Relaxed crystal structures

Sr2CoReO6 (I4/m), relaxed in r2SCAN:
{"group": "I4/m", "cell": {"a": 5.534, "c": 7.944}, "sites": [["Sr", "4d", 0, 0.5, 0.25], ["Co", "2a", 0, 0, 0], ["Re", "2b", 0, 0, 0.5], ["O", "4e", 0, 0, 0.2591], ["O", "8h", 0.2929, 0.2265, 0]]}

La2CoReO6 (P21/c), relaxed in r2SCAN:
{"group": "P2_1/n", "cell": {"a": 5.581, "b": 5.761, "c": 7.892, "beta": 89.91}, "sites": [["La", "4e", 0.988, 0.0523, 0.2498], ["Co", "2c", 0.5, 0, 0.5], ["Re", "2b", 0.5, 0, 0], ["O", "4e", 0.0892, 0.4758, 0.2528], ["O", "4e", 0.6945, 0.2895, 0.048], ["O", "4e", 0.7086, 0.3006, 0.4542]]}

Ca2ReTcO6 (P21), relaxed in r2SCAN:
{"group": "P2_1", "cell": {"a": 5.35, "b": 7.438, "c": 5.858, "beta": 106.16}, "sites": [["Ca", "2a", 0.0055, 0, 0.1328], ["Ca", "2a", 0.0289, 0.492, 0.3835], ["Re", "2a", 0.4999, 0.7444, 0.2258], ["Tc", "2a", 0.4996, 0.7471, 0.7747], ["O", "2a", 0.2126, 0.8038, 0.9305], ["O", "2a", 0.214, 0.1873, 0.9197], ["O", "2a", 0.2553, 0.1951, 0.4436], ["O", "2a", 0.2563, 0.7963, 0.4371], ["O", "2a", 0.3577, 0.4963, 0.1988], ["O", "2a", 0.3642, 0.4951, 0.7306]]}

Ac2CoReO6 (P21/c), relaxed in r2SCAN:
{"group": "P2_1/n", "cell": {"a": 5.743, "b": 5.717, "c": 8.057, "beta": 89.76}, "sites": [["Ac", "4e", 0.9946, 0.0286, 0.2493], ["Co", "2c", 0.5, 0, 0.5], ["Re", "2b", 0.5, 0, 0], ["O", "4e", 0.0687, 0.4902, 0.2537], ["O", "4e", 0.7151, 0.2756, 0.0367], ["O", "4e", 0.7258, 0.2839, 0.4632]]}

Pb2ReTcO6 (Imma), relaxed in r2SCAN:
{"group": "Imma", "cell": {"a": 7.33, "b": 7.408, "c": 10.377}, "sites": [["Pb", "4b", 0, 0, 0.5], ["Pb", "4d", 0.25, 0.25, 0.75], ["Re", "4a", 0, 0, 0], ["Tc", "4c", 0.25, 0.25, 0.25], ["O", "4e", 0, 0.25, 0.934], ["O", "4e", 0, 0.25, 0.3237], ["O", "16j", 0.188, 0.053, 0.1246]]}

NiTaReO6 (P42nm), relaxed in r2SCAN:
{"group": "P4_2nm", "cell": {"a": 4.656, "c": 9.089}, "sites": [["Ni", "2a", 0, 0, 0], ["Re", "2a", 0, 0, 0.3368], ["Ta", "2a", 0, 0, 0.6673], ["O", "4c", 0.3039, 0.3039, 1.0028], ["O", "4c", 0.2917, 0.2917, 0.3295], ["O", "4c", 0.2994, 0.2994, 0.6783]]}

NiReSbO6 (P42nm), relaxed in r2SCAN:
{"group": "P4_2nm", "cell": {"a": 4.61, "c": 9.255}, "sites": [["Ni", "2a", 0, 0, 0], ["Re", "2a", 0, 0, 0.334], ["Sb", "2a", 0, 0, 0.6678], ["O", "4c", 0.308, 0.308, -0.0013], ["O", "4c", 0.2967, 0.2967, 0.3314], ["O", "4c", 0.3028, 0.3028, 0.6727]]}

NiVReO6 (P42nm), relaxed in r2SCAN:
{"group": "P4_2nm", "cell": {"a": 4.518, "c": 9.021}, "sites": [["Ni", "2a", 0, 0, 0], ["Re", "2a", 0, 0, 0.3373], ["V", "2a", 0, 0, 0.6642], ["O", "4c", 0.3074, 0.3074, -0.0004], ["O", "4c", 0.2903, 0.2903, 0.3273], ["O", "4c", 0.2912, 0.2912, 0.6798]]}
